Relaxed structures from a DFT study of these cases, among others:
- the reaction Al(acac)2* + F* + Hacac(g) → Al(acac)3* + HF(g) at a top Al atom (originally bonded to 4 F and 2 O) on amorphous AlOF
- the reaction Al(acac)3* → Al vacancy + Al(acac)3(g) at a top Al atom (originally bonded to 4 F and 2 O) on amorphous AlOF
- the reaction Al* + 3 F* → Al vacancy + AlF3(g) at a top Al atom (originally bonded to 4 F and 2 O) on amorphous AlOF
- the reaction Al* + 3 F* + 3 Hacac(g) → Al vacancy + Al(acac)3(g) + 3 HF(g) at a top Al atom (originally bonded to 4 F and 2 O) on amorphous AlOF
- the vacancy left by removing a top Al atom (originally bonded to 4 F and 2 O) and 3 F on amorphous AlOF
- the reaction Al(acac)2* + F* + Sn(acac)2(g) → Al(acac)3* + SnF(acac)(g) at a top Al atom (originally bonded to 4 F and 2 O) on amorphous AlOF
- the reaction Al* + 3 F* + 3 Sn(acac)2(g) → Al vacancy + Al(acac)3(g) + 3 SnF(acac)(g) at a top Al atom (originally bonded to 4 F and 2 O) on amorphous AlOF
- a top Al atom (originally bonded to 4 F and 2 O) carrying 2 acac (the surface has 2 F fewer) on amorphous AlOF

They can include metastable forms and reference structures, such as a clean host or a free molecule. Learned potentials proposed many of the starting structures, and made any amorphous part.

A slab (Al36C15F33H21O42), relaxed in r2SCAN+rVV10 with the first 50 atoms held:
147
Lattice="11.8 0 0 0 11.8 0 0 0 30" pbc="T T F"
F 10.697 7.894 6
F 9.956 0.698 6.312
F 0.081 10.541 6.388
F 7.578 2.884 6.626
F 10.168 3.12 6.922
Al 11.182 9.065 7.038
F 0.736 4.896 7.112
F 4.406 11.67 7.09
F 0.494 1.266 7.216
F 5.581 4.692 7.21
Al 8.903 1.732 7.39
Al 10.992 11.716 7.613
F 3.149 5.864 7.743
O 7.801 0.434 7.751
O 10.007 10.14 7.834
Al 11.315 3.894 7.93
F 7.989 8.231 7.868
F 2.638 10.022 7.952
Al 6.657 3.512 8.078
O 0.449 8.503 8.326
O 5.63 2.116 8.474
Al 1.987 4.706 8.517
Al 3.735 11.307 8.586
O 10.121 1.186 8.706
Al 4.669 5.369 8.722
Al 6.506 0.613 8.793
F 8.25 3.054 8.789
O 0.904 3.211 8.783
F 10.396 4.955 8.819
Al 1.187 1.349 8.881
O 0.516 11.398 8.9
O 2.969 1.115 9.017
O 3.532 3.892 8.958
O 5.281 7.063 9.12
Al 8.951 9.459 9.069
Al 6.886 7.761 9.151
Al 1.305 9.852 9.228
F 1.041 6.029 9.378
O 5.343 11.234 9.398
Al 4.187 2.355 9.492
O 6.14 4.533 9.494
Al 11.675 7.544 9.806
O 9.956 8.141 9.762
O 7.263 9.385 9.835
O 7.86 6.577 10.014
F 2.766 10.49 10.148
Al 9.255 0.782 10.188
F 3.42 5.972 10.242
F 9.342 10.8 10.253
O 7.462 0.971 10.381
F 0.715 1.508 10.6
O 0.817 8.841 10.68
Al 5.929 10.296 10.786
Al 4.46 7.219 10.895
Al 6.948 5.247 10.995
O 4.899 8.917 10.976
O 4.951 2.015 11.052
O 10.95 6.367 11.098
Al 9.289 7.097 11.057
F 2.277 3.42 11.409
Al 6.687 2.096 11.512
O 9.996 1.305 11.603
O 5.504 5.992 11.729
O 4.648 11.175 11.931
F 11.597 3.608 11.975
O 7.318 3.664 11.964
Al 1.013 2.241 12.149
F 2.591 1.115 12.169
O 3.23 7.835 12.198
Al 3.719 9.635 12.215
Al 11.609 5.351 12.322
Al 0.672 9.393 12.327
F 6.925 10.199 12.31
Al 4.493 1.035 12.542
O 9.263 8.19 12.46
O 8.228 5.822 12.578
O 11.026 10.301 12.584
O 1.476 5.482 12.724
Al 10.588 0.211 12.753
O 2.109 10.294 12.831
Al 2.823 4.232 12.934
O 6.377 1.203 13.018
O 0.4 0.895 13.165
F 4.069 2.97 13.178
F 0.742 7.905 13.198
O 6.402 7.66 13.302
Al 2.355 6.894 13.398
Al 5.319 6.27 13.532
Al 8.016 4.314 13.598
O 3.679 5.604 13.593
Al 8.139 7.394 13.597
Al 9.57 9.637 13.586
O 9.057 11.435 13.569
Al 1.911 0.016 13.743
F 1.655 3.076 13.692
O 9.549 3.267 13.779
O 10.775 5.806 13.81
Al 6.401 9.34 13.832
F 4.622 9.426 13.807
Al 7.5 0.306 14.059
F 3.648 0.527 14.102
O 6.099 4.753 14.283
O 8.048 9.068 14.4
F 6.356 10.92 14.688
H 5.913 2.268 14.792
C 10.333 3.122 14.799
F 10.599 9.271 14.896
H 10.009 0.978 14.967
C 11.076 5.475 15.028
F 2.407 7.427 14.999
O 8.391 6.451 15.106
O 5.149 7.089 15.278
F 1.501 11.574 15.337
C 11.01 4.16 15.442
C 5.468 4.267 15.368
F 7.78 1.11 15.487
C 10.522 1.794 15.456
O 8.007 3.87 15.508
H 11.583 1.569 15.57
H 4.347 2.498 15.571
C 5.396 2.8 15.57
H 11.126 7.506 15.655
H 0.812 6.641 15.88
C 11.523 6.536 15.954
C 4.855 5.045 16.321
C 4.801 6.45 16.306
H 11.469 3.916 16.391
C 8.381 6.615 16.391
H 10.087 1.849 16.456
H 5.817 2.519 16.533
H 9.298 8.542 16.528
C 8.108 4.195 16.724
H 7.584 8.539 16.793
H 11.27 6.288 16.984
C 8.495 7.971 16.995
H 4.422 4.517 17.16
C 8.283 5.504 17.204
H 3.474 7.819 17.171
H 7.903 2.133 17.295
C 4.341 7.233 17.485
C 8.025 3.106 17.759
H 5.123 7.94 17.772
H 8.643 7.892 18.07
H 8.324 5.643 18.275
H 4.088 6.604 18.334
H 8.932 3.12 18.37
H 7.195 3.31 18.44

A slab (Al36C15F33H21O42), relaxed in r2SCAN+rVV10 with the first 50 atoms held:
147
Lattice="11.8 0 0 0 11.8 0 0 0 30" pbc="T T F"
F 10.697 7.894 6
F 9.956 0.698 6.312
F 0.081 10.541 6.388
F 7.578 2.884 6.626
F 10.168 3.12 6.922
Al 11.182 9.065 7.038
F 0.736 4.896 7.112
F 4.406 11.67 7.09
F 0.494 1.266 7.216
F 5.581 4.692 7.21
Al 8.903 1.732 7.39
Al 10.992 11.716 7.613
F 3.149 5.864 7.743
O 7.801 0.434 7.751
O 10.007 10.14 7.834
Al 11.315 3.894 7.93
F 7.989 8.231 7.868
F 2.638 10.022 7.952
Al 6.657 3.512 8.078
O 0.449 8.503 8.326
O 5.63 2.116 8.474
Al 1.987 4.706 8.517
Al 3.735 11.307 8.586
O 10.121 1.186 8.706
Al 4.669 5.369 8.722
Al 6.506 0.613 8.793
F 8.25 3.054 8.789
O 0.904 3.211 8.783
F 10.396 4.955 8.819
Al 1.187 1.349 8.881
O 0.516 11.398 8.9
O 2.969 1.115 9.017
O 3.532 3.892 8.958
O 5.281 7.063 9.12
Al 8.951 9.459 9.069
Al 6.886 7.761 9.151
Al 1.305 9.852 9.228
F 1.041 6.029 9.378
O 5.343 11.234 9.398
Al 4.187 2.355 9.492
O 6.14 4.533 9.494
Al 11.675 7.544 9.806
O 9.956 8.141 9.762
O 7.263 9.385 9.835
O 7.86 6.577 10.014
F 2.766 10.49 10.148
Al 9.255 0.782 10.188
F 3.42 5.972 10.242
F 9.342 10.8 10.253
O 7.462 0.971 10.381
F 0.71 1.47 10.581
O 0.824 8.842 10.672
Al 5.926 10.297 10.786
Al 4.459 7.215 10.9
Al 6.954 5.268 10.973
O 4.886 8.919 10.974
O 4.977 2.04 11.057
Al 9.285 7.091 11.067
O 10.927 6.354 11.199
F 2.318 3.411 11.406
Al 6.717 2.122 11.524
O 9.955 1.32 11.629
O 5.514 5.995 11.726
F 11.677 3.59 11.847
O 4.663 11.18 11.934
O 7.378 3.696 11.991
F 2.615 1.11 12.145
Al 1.023 2.236 12.099
Al 3.722 9.633 12.221
O 3.265 7.805 12.252
Al 0.687 9.428 12.302
F 6.921 10.203 12.323
O 8.243 5.927 12.446
O 9.235 8.26 12.426
Al 4.51 1.05 12.54
Al 11.424 5.301 12.524
O 11.027 10.297 12.582
Al 10.592 0.203 12.74
O 1.36 5.419 12.826
O 2.127 10.314 12.809
O 6.4 1.214 13.023
Al 2.767 4.204 12.954
O 0.418 0.864 13.098
F 4.056 2.953 13.211
F 0.835 7.98 13.187
O 6.351 7.683 13.303
Al 2.296 6.844 13.399
O 10.022 4.154 13.541
Al 8.119 4.486 13.538
O 3.648 5.573 13.544
Al 5.258 6.294 13.516
Al 8.093 7.456 13.514
Al 9.57 9.65 13.593
O 9.071 11.439 13.574
Al 1.935 0.035 13.712
F 1.639 3.001 13.685
Al 6.365 9.357 13.843
F 4.593 9.455 13.831
Al 7.5 0.277 14.049
F 3.666 0.53 14.096
O 11.021 6.398 14.061
O 6.113 4.839 14.321
O 8.024 9.063 14.399
H 9.789 1.779 14.473
C 10.652 3.717 14.657
F 6.331 10.924 14.694
H 6.009 2.347 14.788
H 11.521 1.813 14.916
O 8.343 6.306 14.91
F 10.557 9.329 14.937
C 10.551 2.292 15.048
F 2.257 7.203 15.053
O 8.186 3.659 15.226
C 11.316 5.971 15.211
O 5.028 7.119 15.252
F 1.497 11.618 15.305
C 5.47 4.322 15.37
C 11.37 4.572 15.44
F 7.807 1.006 15.508
H 4.464 2.492 15.629
C 5.493 2.853 15.586
H 11.437 7.931 16.042
H 10.288 2.185 16.096
C 8.273 6.416 16.204
H 0.03 4.185 16.339
C 4.759 5.067 16.289
C 4.652 6.467 16.265
C 11.556 6.896 16.347
H 9.063 8.388 16.446
H 5.963 2.594 16.534
C 8.234 3.967 16.462
H 0.781 6.731 16.686
H 7.344 8.266 16.662
C 8.285 7.748 16.863
C 8.222 5.274 16.968
H 8.256 1.9 17.104
H 4.317 4.521 17.111
H 3.386 7.936 17.077
H 10.891 6.64 17.176
C 4.144 7.238 17.434
C 8.34 2.897 17.511
H 8.407 7.627 17.938
H 4.965 7.825 17.855
H 9.297 3.02 18.028
H 8.213 5.383 18.043
H 3.737 6.594 18.21
H 7.57 3.068 18.268

A slab (Al36C15F33H21O42), relaxed in r2SCAN+rVV10 with the first 50 atoms held:
147
Lattice="11.8 0 0 0 11.8 0 0 0 30" pbc="T T F"
F 10.697 7.894 6
F 9.956 0.698 6.312
F 0.081 10.541 6.388
F 7.578 2.884 6.626
F 10.168 3.12 6.922
Al 11.182 9.065 7.038
F 0.736 4.896 7.112
F 4.406 11.67 7.09
F 0.494 1.266 7.216
F 5.581 4.692 7.21
Al 8.903 1.732 7.39
Al 10.992 11.716 7.613
F 3.149 5.864 7.743
O 7.801 0.434 7.751
O 10.007 10.14 7.834
Al 11.315 3.894 7.93
F 7.989 8.231 7.868
F 2.638 10.022 7.952
Al 6.657 3.512 8.078
O 0.449 8.503 8.326
O 5.63 2.116 8.474
Al 1.987 4.706 8.517
Al 3.735 11.307 8.586
O 10.121 1.186 8.706
Al 4.669 5.369 8.722
Al 6.506 0.613 8.793
F 8.25 3.054 8.789
O 0.904 3.211 8.783
F 10.396 4.955 8.819
Al 1.187 1.349 8.881
O 0.516 11.398 8.9
O 2.969 1.115 9.017
O 3.532 3.892 8.958
O 5.281 7.063 9.12
Al 8.951 9.459 9.069
Al 6.886 7.761 9.151
Al 1.305 9.852 9.228
F 1.041 6.029 9.378
O 5.343 11.234 9.398
Al 4.187 2.355 9.492
O 6.14 4.533 9.494
Al 11.675 7.544 9.806
O 9.956 8.141 9.762
O 7.263 9.385 9.835
O 7.86 6.577 10.014
F 2.766 10.49 10.148
Al 9.255 0.782 10.188
F 3.42 5.972 10.242
F 9.342 10.8 10.253
O 7.462 0.971 10.381
F 0.761 1.37 10.592
O 0.837 8.829 10.674
Al 5.918 10.273 10.803
Al 4.452 7.191 10.942
Al 6.957 5.275 10.976
O 4.878 8.889 11.014
O 4.978 2.026 11.067
O 10.966 6.367 11.074
Al 9.276 7.091 11.08
F 2.397 3.349 11.403
Al 6.723 2.12 11.534
O 9.994 1.307 11.623
F 11.773 3.421 11.622
O 5.51 5.982 11.765
O 7.465 3.681 11.915
Al 11.616 5.109 12.036
O 4.681 11.146 11.973
F 2.633 1.048 12.135
Al 1.113 2.099 12.114
O 8.221 5.939 12.346
O 3.219 7.781 12.286
Al 0.67 9.377 12.315
Al 3.739 9.591 12.29
F 6.937 10.053 12.337
O 9.353 8.168 12.537
O 11.02 10.289 12.543
Al 4.51 1.023 12.561
Al 10.589 0.194 12.766
O 1.36 5.365 12.751
O 2.114 10.245 12.881
Al 2.815 4.14 12.952
F 10.236 4.645 12.991
O 6.391 1.23 13.052
O 0.423 0.836 13.198
F 0.691 7.871 13.16
F 4.068 2.876 13.254
Al 8.407 4.451 13.355
Al 2.269 6.785 13.419
O 6.444 7.557 13.459
O 9.026 11.439 13.536
O 3.643 5.519 13.558
Al 5.301 6.192 13.594
Al 8.192 7.322 13.616
Al 9.588 9.657 13.63
F 1.637 2.984 13.651
F 4.669 9.366 13.845
Al 1.893 11.733 13.843
Al 6.459 9.256 13.904
Al 7.496 0.313 14.068
F 3.616 0.482 14.122
O 8.891 3.046 14.438
O 6.21 4.77 14.369
O 8.127 8.954 14.504
H 10.931 7.046 14.599
F 6.377 10.875 14.645
O 8.686 5.967 14.789
H 10.965 4.684 14.943
F 10.632 9.763 14.977
F 2.065 7.069 15.064
H 5.034 2.277 15.174
H 0.134 3.24 15.243
H 6.783 2.513 15.325
C 9.87 2.812 15.253
O 4.907 7.02 15.265
F 1.501 11.498 15.434
C 11.007 3.76 15.491
C 5.646 4.26 15.459
O 7.858 0.752 15.735
C 5.821 2.818 15.699
C 10.669 7.038 15.656
C 9.417 6.272 15.903
C 10 1.645 16.017
H 10.576 8.081 15.956
H 11.511 6.612 16.203
C 9.012 0.725 16.305
C 4.632 6.353 16.304
C 4.895 4.978 16.374
H 10.929 1.547 16.562
H 11.043 3.983 16.558
H 5.767 2.583 16.758
H 9.237 10.5 16.78
O 7.865 3.964 17.079
H 3.071 7.493 17.113
H 4.559 4.433 17.244
C 9.072 5.969 17.174
C 9.218 11.456 17.316
C 4.03 7.093 17.449
C 8.116 5.002 17.677
H 4.665 7.946 17.699
H 9.684 6.457 17.927
H 10.151 11.57 17.86
H 8.367 11.438 17.999
H 3.892 6.464 18.326
H 6.748 6.082 18.896
C 7.492 5.29 19.02
H 7.005 4.398 19.409
H 8.231 5.66 19.733

A slab (Al36C15F33H21O42), relaxed in r2SCAN+rVV10 with the first 50 atoms held:
147
Lattice="11.8 0 0 0 11.8 0 0 0 30" pbc="T T F"
F 10.697 7.894 6
F 9.956 0.698 6.312
F 0.081 10.541 6.388
F 7.578 2.884 6.626
F 10.168 3.12 6.922
Al 11.182 9.065 7.038
F 0.736 4.896 7.112
F 4.406 11.67 7.09
F 0.494 1.266 7.216
F 5.581 4.692 7.21
Al 8.903 1.732 7.39
Al 10.992 11.716 7.613
F 3.149 5.864 7.743
O 7.801 0.434 7.751
O 10.007 10.14 7.834
Al 11.315 3.894 7.93
F 7.989 8.231 7.868
F 2.638 10.022 7.952
Al 6.657 3.512 8.078
O 0.449 8.503 8.326
O 5.63 2.116 8.474
Al 1.987 4.706 8.517
Al 3.735 11.307 8.586
O 10.121 1.186 8.706
Al 4.669 5.369 8.722
Al 6.506 0.613 8.793
F 8.25 3.054 8.789
O 0.904 3.211 8.783
F 10.396 4.955 8.819
Al 1.187 1.349 8.881
O 0.516 11.398 8.9
O 2.969 1.115 9.017
O 3.532 3.892 8.958
O 5.281 7.063 9.12
Al 8.951 9.459 9.069
Al 6.886 7.761 9.151
Al 1.305 9.852 9.228
F 1.041 6.029 9.378
O 5.343 11.234 9.398
Al 4.187 2.355 9.492
O 6.14 4.533 9.494
Al 11.675 7.544 9.806
O 9.956 8.141 9.762
O 7.263 9.385 9.835
O 7.86 6.577 10.014
F 2.766 10.49 10.148
Al 9.255 0.782 10.188
F 3.42 5.972 10.242
F 9.342 10.8 10.253
O 7.462 0.971 10.381
F 0.761 1.357 10.594
O 0.828 8.836 10.674
Al 5.92 10.28 10.805
Al 4.454 7.198 10.926
Al 6.965 5.279 10.975
O 4.882 8.896 11.01
O 4.976 2.031 11.075
O 10.961 6.366 11.073
Al 9.271 7.096 11.085
F 2.413 3.315 11.398
Al 6.724 2.124 11.535
O 9.979 1.293 11.635
F 11.775 3.406 11.609
O 5.521 5.998 11.744
O 7.464 3.684 11.931
Al 11.606 5.096 12.019
O 4.675 11.153 11.969
Al 1.111 2.089 12.114
F 2.626 1.032 12.153
O 8.21 5.954 12.349
O 3.216 7.779 12.263
Al 0.668 9.363 12.324
Al 3.731 9.594 12.276
F 6.936 10.094 12.343
O 9.34 8.185 12.526
Al 4.51 1.024 12.576
O 11.027 10.285 12.585
O 1.358 5.335 12.726
Al 10.592 0.188 12.775
Al 2.828 4.106 12.943
O 2.109 10.24 12.877
F 10.217 4.615 12.965
O 6.402 1.224 13.054
F 0.695 7.847 13.141
O 0.417 0.837 13.205
F 4.089 2.843 13.294
Al 8.394 4.484 13.376
Al 2.274 6.757 13.377
O 3.659 5.494 13.491
O 6.432 7.575 13.456
F 1.647 2.97 13.647
Al 5.303 6.203 13.559
Al 8.181 7.359 13.623
Al 9.597 9.637 13.648
O 9.065 11.444 13.611
F 4.645 9.372 13.833
Al 1.899 11.728 13.836
Al 6.432 9.263 13.908
Al 7.486 0.271 14.059
F 3.619 0.462 14.133
O 6.302 4.858 14.372
O 8.884 3.119 14.543
O 8.104 8.998 14.485
H 11.364 6.195 14.592
F 6.329 10.877 14.642
H 11.309 4.266 14.686
O 8.788 6.072 14.759
H 6.155 2.368 14.967
F 2.053 7.002 15.025
F 10.638 9.515 14.992
O 4.77 7.032 15.176
C 9.853 2.778 15.334
H 0.159 2.798 15.419
C 11.147 3.522 15.442
H 11.052 7.691 15.436
F 1.478 11.489 15.422
C 5.729 4.349 15.473
C 11.008 6.601 15.533
O 7.754 0.758 15.728
C 9.606 6.227 15.833
C 6.159 2.994 15.852
C 9.837 1.68 16.206
H 7.181 3.024 16.228
C 4.489 6.363 16.198
C 4.82 4.988 16.277
H 11.699 6.325 16.325
C 8.851 0.729 16.392
H 11.177 4.007 16.42
H 5.514 2.563 16.613
H 9.325 10.522 16.73
H 10.742 1.545 16.782
O 6.944 6.828 16.925
H 4.474 4.434 17.139
C 9.174 6.118 17.111
H 3.786 8.109 17.175
C 3.812 7.035 17.339
C 9.038 11.395 17.333
H 2.783 6.67 17.387
C 7.805 6.26 17.581
H 8.094 11.156 17.822
H 9.946 6.104 17.873
H 9.825 11.58 18.06
H 4.313 6.798 18.277
H 7.423 4.64 18.913
C 7.502 5.731 18.963
H 6.56 6.138 19.325
H 8.305 5.958 19.666

A slab (Al36C15F33H21O42), relaxed in r2SCAN+rVV10 with the first 50 atoms held:
147
Lattice="11.8 0 0 0 11.8 0 0 0 30" pbc="T T F"
F 10.697 7.894 6
F 9.956 0.698 6.312
F 0.081 10.541 6.388
F 7.578 2.884 6.626
F 10.168 3.12 6.922
Al 11.182 9.065 7.038
F 0.736 4.896 7.112
F 4.406 11.67 7.09
F 0.494 1.266 7.216
F 5.581 4.692 7.21
Al 8.903 1.732 7.39
Al 10.992 11.716 7.613
F 3.149 5.864 7.743
O 7.801 0.434 7.751
O 10.007 10.14 7.834
Al 11.315 3.894 7.93
F 7.989 8.231 7.868
F 2.638 10.022 7.952
Al 6.657 3.512 8.078
O 0.449 8.503 8.326
O 5.63 2.116 8.474
Al 1.987 4.706 8.517
Al 3.735 11.307 8.586
O 10.121 1.186 8.706
Al 4.669 5.369 8.722
Al 6.506 0.613 8.793
F 8.25 3.054 8.789
O 0.904 3.211 8.783
F 10.396 4.955 8.819
Al 1.187 1.349 8.881
O 0.516 11.398 8.9
O 2.969 1.115 9.017
O 3.532 3.892 8.958
O 5.281 7.063 9.12
Al 8.951 9.459 9.069
Al 6.886 7.761 9.151
Al 1.305 9.852 9.228
F 1.041 6.029 9.378
O 5.343 11.234 9.398
Al 4.187 2.355 9.492
O 6.14 4.533 9.494
Al 11.675 7.544 9.806
O 9.956 8.141 9.762
O 7.263 9.385 9.835
O 7.86 6.577 10.014
F 2.766 10.49 10.148
Al 9.255 0.782 10.188
F 3.42 5.972 10.242
F 9.342 10.8 10.253
O 7.462 0.971 10.381
F 0.788 1.586 10.625
O 0.753 8.882 10.681
Al 7.024 5.144 10.889
Al 4.49 7.198 10.913
Al 5.952 10.261 10.865
Al 9.323 6.98 10.986
O 4.843 8.908 10.966
O 4.832 1.957 11.069
O 11.076 6.466 11.154
Al 6.57 2.1 11.516
O 10.201 1.193 11.629
O 7.196 3.634 11.717
O 5.753 6.156 11.735
F 11.26 3.744 11.886
F 8.727 5.49 11.926
O 4.673 11.1 11.997
Al 0.042 2.075 12.1
F 2.575 0.819 12.194
O 3.238 7.749 12.217
Al 3.61 9.602 12.174
Al 0.515 9.24 12.369
O 7.032 9.897 12.382
Al 11.633 5.47 12.524
Al 4.364 0.979 12.577
O 8.941 7.789 12.602
O 10.677 9.963 12.672
O 1.954 10.179 12.802
F 1.44 2.867 12.904
Al 10.448 11.719 12.869
O 1.56 5.352 12.968
Al 8.754 9.538 12.951
O 6.239 1.224 13.05
O 0.191 0.68 13.243
F 0.643 7.763 13.217
F 3.903 2.786 13.3
Al 5.651 5.926 13.472
Al 2.589 6.732 13.479
O 8.825 11.39 13.486
Al 2.706 4.049 13.659
O 3.963 5.456 13.733
Al 8.894 6.245 13.673
Al 1.861 11.756 13.683
O 10.495 5.628 13.777
Al 6.171 9.407 13.848
F 5.847 7.676 13.881
F 4.42 9.514 13.885
Al 7.347 0.401 14.085
O 7.254 5.55 14.124
F 3.58 0.402 14.188
F 7.872 9.106 14.536
F 6.312 10.942 14.796
F 2.459 7.378 15.014
H 10.36 8.79 15.015
F 2.244 3.78 15.244
F 1.365 11.349 15.242
H 11.404 7.461 15.433
O 7.984 1.277 15.463
O 8.806 6.705 15.572
H 11.087 5.096 15.742
O 8.709 3.962 15.752
C 10.673 8.162 15.85
Al 7.418 5.304 15.959
C 9.127 1.088 16.055
H 4.253 2.228 16.113
H 8.84 10.743 16.073
C 9.802 3.494 16.174
O 6.141 4.004 16.169
C 10.024 2.101 16.311
O 6.137 6.645 16.308
H 10.526 11.281 16.332
C 9.54 7.38 16.403
H 3.951 8.246 16.474
C 9.474 11.502 16.527
C 10.915 4.406 16.572
H 11.158 8.778 16.602
H 10.973 1.804 16.736
H 0.034 3.866 16.787
C 5.036 4.067 16.815
C 5.042 6.507 16.971
C 4.365 2.759 17.06
C 4.484 5.267 17.273
H 10.618 4.991 17.446
C 4.368 7.777 17.369
H 3.386 2.873 17.517
H 9.33 11.455 17.61
H 5.014 2.151 17.697
H 3.532 5.236 17.782
O 7.872 5.448 17.784
C 9.32 7.319 17.771
H 5.1 8.458 17.807
H 3.548 7.607 18.064
C 8.504 6.358 18.396
H 9.907 7.972 18.4
C 8.399 6.333 19.89
H 7.346 6.425 20.166
H 8.736 5.362 20.256
H 8.972 7.125 20.365

A slab (Al36C15F33H21O42), relaxed in r2SCAN+rVV10 with the first 50 atoms held:
147
Lattice="11.8 0 0 0 11.8 0 0 0 30" pbc="T T F"
F 10.697 7.894 6
F 9.956 0.698 6.312
F 0.081 10.541 6.388
F 7.578 2.884 6.626
F 10.168 3.12 6.922
Al 11.182 9.065 7.038
F 0.736 4.896 7.112
F 4.406 11.67 7.09
F 0.494 1.266 7.216
F 5.581 4.692 7.21
Al 8.903 1.732 7.39
Al 10.992 11.716 7.613
F 3.149 5.864 7.743
O 7.801 0.434 7.751
O 10.007 10.14 7.834
Al 11.315 3.894 7.93
F 7.989 8.231 7.868
F 2.638 10.022 7.952
Al 6.657 3.512 8.078
O 0.449 8.503 8.326
O 5.63 2.116 8.474
Al 1.987 4.706 8.517
Al 3.735 11.307 8.586
O 10.121 1.186 8.706
Al 4.669 5.369 8.722
Al 6.506 0.613 8.793
F 8.25 3.054 8.789
O 0.904 3.211 8.783
F 10.396 4.955 8.819
Al 1.187 1.349 8.881
O 0.516 11.398 8.9
O 2.969 1.115 9.017
O 3.532 3.892 8.958
O 5.281 7.063 9.12
Al 8.951 9.459 9.069
Al 6.886 7.761 9.151
Al 1.305 9.852 9.228
F 1.041 6.029 9.378
O 5.343 11.234 9.398
Al 4.187 2.355 9.492
O 6.14 4.533 9.494
Al 11.675 7.544 9.806
O 9.956 8.141 9.762
O 7.263 9.385 9.835
O 7.86 6.577 10.014
F 2.766 10.49 10.148
Al 9.255 0.782 10.188
F 3.42 5.972 10.242
F 9.342 10.8 10.253
O 7.462 0.971 10.381
F 0.787 1.586 10.625
O 0.753 8.883 10.681
Al 7.024 5.144 10.889
Al 4.49 7.199 10.914
Al 5.952 10.263 10.865
Al 9.322 6.982 10.987
O 4.844 8.909 10.968
O 4.833 1.957 11.068
O 11.076 6.467 11.155
Al 6.57 2.1 11.515
O 10.201 1.194 11.628
O 7.198 3.634 11.716
O 5.752 6.154 11.734
F 11.258 3.746 11.889
F 8.725 5.493 11.929
O 4.673 11.101 11.997
Al 0.043 2.077 12.1
F 2.575 0.821 12.192
O 3.237 7.751 12.217
Al 3.609 9.603 12.174
Al 0.515 9.242 12.369
O 7.034 9.903 12.381
Al 11.631 5.472 12.527
Al 4.364 0.981 12.577
O 8.942 7.792 12.603
O 10.678 9.966 12.672
O 1.953 10.182 12.8
F 1.443 2.871 12.899
Al 10.449 11.722 12.87
O 6.238 1.225 13.049
O 1.559 5.355 12.971
Al 8.755 9.541 12.953
O 0.191 0.684 13.244
F 0.643 7.766 13.218
F 3.905 2.79 13.298
Al 5.649 5.93 13.471
Al 2.588 6.736 13.481
O 8.826 11.392 13.489
Al 2.707 4.052 13.658
O 3.962 5.46 13.733
Al 8.893 6.25 13.676
Al 1.861 11.758 13.683
O 10.493 5.631 13.78
Al 6.169 9.413 13.846
F 5.845 7.681 13.871
F 4.418 9.518 13.887
Al 7.346 0.404 14.083
O 7.251 5.558 14.128
F 3.579 0.408 14.188
F 7.87 9.108 14.535
F 6.311 10.945 14.796
F 2.462 7.384 15.016
H 10.365 8.795 15.009
F 2.246 3.779 15.243
F 1.365 11.348 15.241
H 11.403 7.465 15.437
O 7.979 1.289 15.456
O 8.806 6.714 15.573
H 11.079 5.099 15.749
O 8.696 3.972 15.765
C 10.673 8.171 15.849
Al 7.411 5.321 15.964
C 9.114 1.099 16.064
H 4.215 2.269 16.148
H 8.812 10.756 16.092
C 9.787 3.505 16.192
O 6.126 4.03 16.181
C 10.006 2.113 16.335
O 6.136 6.673 16.304
H 10.505 11.283 16.324
C 9.537 7.395 16.403
H 3.96 8.287 16.474
C 9.457 11.512 16.534
C 10.901 4.417 16.587
H 11.159 8.789 16.599
H 10.95 1.815 16.771
H 0.017 3.877 16.811
C 5.025 4.103 16.833
C 5.043 6.544 16.973
C 4.348 2.8 17.092
C 4.48 5.308 17.285
C 4.378 7.819 17.37
H 10.602 5.013 17.453
H 3.379 2.924 17.566
H 9.332 11.469 17.62
H 5.003 2.188 17.718
H 3.533 5.284 17.801
O 7.862 5.473 17.789
C 9.309 7.345 17.77
H 5.118 8.497 17.8
H 3.561 7.657 18.069
C 8.488 6.39 18.398
H 9.893 8.003 18.398
C 8.369 6.38 19.891
H 7.314 6.474 20.156
H 8.703 5.412 20.269
H 8.938 7.177 20.364
